Relaxed point defects in TaNb8 (I4/mmm)

Each is one defect in a periodic cell, named by the atoms that it adds and removes. Nearby atoms may have rearranged, and its site needn't be the most stable one. Unless it was free, the lattice is the bulk crystal's, which may come from another functional.

Mo in place of one Ta atom (MoNb48Ta5), relaxed in PBEsol:
54
Lattice="0 0 9.8201 0 -9.8257 0 9.8257 0 0" pbc="T T T"
Nb 3.269 -6.557 0
Nb 6.557 -6.557 0
Nb 0 -6.541 0
Nb 0 -3.285 0
Nb 3.269 -3.269 0
Nb 6.557 -3.269 0
Mo 0 0 0
Nb 3.285 0 0
Nb 6.541 0 0
Nb 1.613 -8.213 1.609
Nb 4.913 -8.18 1.64
Nb 8.213 -8.213 1.609
Nb 1.646 -4.913 1.64
Ta 4.913 -4.913 1.64
Nb 8.18 -4.913 1.64
Nb 1.613 -1.613 1.609
Nb 4.913 -1.646 1.64
Nb 8.213 -1.613 1.609
Nb 0 -6.559 3.27
Nb 3.268 -6.557 3.27
Nb 6.557 -6.557 3.27
Nb 0 -3.267 3.27
Nb 3.268 -3.268 3.27
Nb 6.557 -3.268 3.27
Ta 0 0 3.295
Nb 3.267 0 3.27
Nb 6.559 0 3.27
Nb 1.645 -8.18 4.91
Nb 4.913 -8.18 4.91
Nb 8.18 -8.18 4.91
Nb 1.646 -4.913 4.91
Ta 4.913 -4.913 4.91
Nb 8.18 -4.913 4.91
Nb 1.645 -1.645 4.91
Nb 4.913 -1.646 4.91
Nb 8.18 -1.645 4.91
Ta 0 0 6.525
Nb 0 -6.559 6.551
Nb 3.268 -6.557 6.55
Nb 6.557 -6.557 6.55
Nb 0 -3.267 6.551
Nb 3.268 -3.268 6.55
Nb 6.557 -3.268 6.55
Nb 3.267 0 6.551
Nb 6.559 0 6.551
Nb 1.613 -8.213 8.211
Nb 4.913 -8.18 8.18
Nb 8.213 -8.213 8.211
Nb 1.646 -4.913 8.18
Ta 4.913 -4.913 8.18
Nb 8.18 -4.913 8.18
Nb 1.613 -1.613 8.211
Nb 4.913 -1.646 8.18
Nb 8.213 -1.613 8.211

Mo in place of one Nb atom (MoNb47Ta6), relaxed in PBEsol:
54
Lattice="0 0 9.8201 0 -9.8257 0 9.8257 0 0" pbc="T T T"
Ta 0.005 -9.821 0
Nb 6.556 -9.824 0
Nb 6.561 -6.556 0
Nb -0.001 -6.55 0
Mo 3.278 -6.547 0
Nb 0.001 -3.27 0
Nb 3.27 -3.265 0
Nb 6.55 -3.275 0
Nb 3.276 -0.001 0
Nb 1.667 -8.159 1.612
Nb 4.892 -8.162 1.614
Nb 8.188 -8.185 1.638
Nb 1.664 -4.933 1.614
Ta 4.885 -4.941 1.608
Nb 8.184 -4.911 1.638
Nb 1.641 -1.638 1.638
Nb 4.915 -1.641 1.638
Nb 8.185 -1.64 1.64
Ta 0.005 -9.821 3.27
Nb 0.001 -6.554 3.272
Nb 3.27 -6.555 3.277
Nb 6.55 -6.556 3.271
Nb 0 -3.272 3.271
Nb 3.269 -3.275 3.271
Nb 6.547 -3.279 3.269
Nb 3.272 0.001 3.272
Nb 6.554 0 3.271
Nb 1.641 -8.185 4.91
Nb 4.915 -8.189 4.91
Nb 8.185 -8.19 4.91
Nb 1.636 -4.911 4.91
Ta 4.91 -4.916 4.91
Nb 8.179 -4.91 4.91
Nb 1.636 -1.641 4.91
Nb 4.916 -1.646 4.91
Nb 8.184 -1.642 4.91
Nb 0.001 -6.554 6.548
Nb 3.27 -6.555 6.543
Nb 6.55 -6.556 6.549
Nb 0 -3.272 6.549
Nb 3.269 -3.275 6.549
Nb 3.272 0.001 6.548
Nb 6.554 0 6.549
Ta 0.005 -9.821 6.55
Nb 6.547 -3.279 6.551
Nb 1.667 -8.159 8.208
Nb 4.892 -8.162 8.206
Nb 8.188 -8.185 8.182
Nb 1.664 -4.933 8.206
Ta 4.885 -4.941 8.212
Nb 8.184 -4.911 8.182
Nb 1.641 -1.638 8.182
Nb 4.915 -1.641 8.182
Nb 8.185 -1.64 8.18
